Relaxed point defects in Fe7Ni2 (P-3m1)

Each is one defect in a periodic cell, named by the atoms that it adds and removes. Nearby atoms may have rearranged, and its site needn't be the most stable one. Unless it was free, the lattice is the bulk crystal's, which may come from another functional.

One interstitial Be atom (BeFe63Ni18, net moment 191.1 μB), relaxed in r2SCAN with the lattice free:
82
Lattice="6.0484 3.4921 -7.5092 0 6.9841 7.5093 6.0484 -3.4921 7.5092" pbc="T T T"
Fe 6.086 3.498 -5.031
Fe 4.066 2.332 -4.208
Fe 8.065 2.338 -4.111
Fe 6.071 5.792 -4.111
Fe 6.043 3.473 -2.461
Ni 4.071 2.335 -1.687
Ni 8.065 2.305 -1.599
Ni 6.042 5.809 -1.599
Fe 2.017 1.149 -1.263
Fe 6.047 1.15 -0.821
Fe 10.084 1.15 -0.821
Fe 4.033 4.638 -0.821
Fe 6.051 8.134 -0.821
Fe 8.065 4.641 -0.623
Fe 6.045 3.474 0.042
Fe 10.086 3.474 0.042
Fe 4.033 6.969 -0.006
Fe 8.065 6.974 0.042
Fe 4.033 2.313 0.845
Ni 2.017 1.149 0.882
Fe 8.065 2.305 0.864
Fe 6.042 5.809 0.864
Ni 6.041 1.147 1.662
Ni 10.089 1.147 1.662
Ni 4.028 4.635 1.662
Ni 6.052 8.14 1.663
Ni 8.065 4.641 1.751
Fe 3.997 0.006 2.478
Fe 8.065 -0.017 2.48
Fe 2.017 3.435 2.478
Fe 6.034 3.468 2.532
Fe 10.097 3.468 2.532
Fe 4.032 6.969 2.48
Fe 8.065 6.986 2.532
Be 2.017 1.149 2.723
Fe 6.016 -1.16 3.301
Fe 8.065 2.31 3.347
Fe 2.017 5.767 3.301
Fe 6.047 5.806 3.347
Fe 10.084 5.806 3.347
Fe 4.011 2.3 3.399
Fe 6.042 1.148 4.167
Fe 10.089 1.148 4.167
Fe 4.029 4.635 4.167
Fe 8.065 4.641 4.195
Fe 6.053 8.139 4.167
Fe 2.017 1.149 4.623
Fe 4.04 -0.019 5.048
Fe 8.065 -0.015 4.95
Fe 2.017 3.484 5.048
Fe 6.04 3.471 5.016
Fe 10.091 3.471 5.016
Fe 4.034 6.968 4.95
Fe 8.065 6.979 5.016
Ni 6.011 -1.157 5.822
Ni 8.065 2.307 5.836
Ni 2.017 5.76 5.822
Ni 6.044 5.808 5.836
Ni 10.087 5.808 5.836
Ni 4.04 2.317 5.91
Fe 6.05 1.146 6.688
Fe 4.031 4.642 6.688
Fe 8.065 4.641 6.655
Fe 8.065 0.006 7.443
Fe 4.051 6.958 7.443
Fe 6.049 3.477 7.503
Fe 8.065 6.969 7.503
Fe 8.065 2.302 8.306
Fe 6.04 5.81 8.306
Fe 10.09 5.81 8.306
Fe 6.049 -1.179 8.354
Fe 4.04 2.317 8.373
Fe 2.017 5.805 8.354
Ni 8.065 4.641 9.089
Ni 6.055 1.143 9.172
Ni 4.031 4.648 9.172
Fe 6.05 3.477 9.989
Fe 8.065 4.641 11.483
Fe 6.053 1.143 11.677
Fe 4.03 4.647 11.677
Fe 6.049 3.476 12.46
Fe 6.031 3.466 14.952
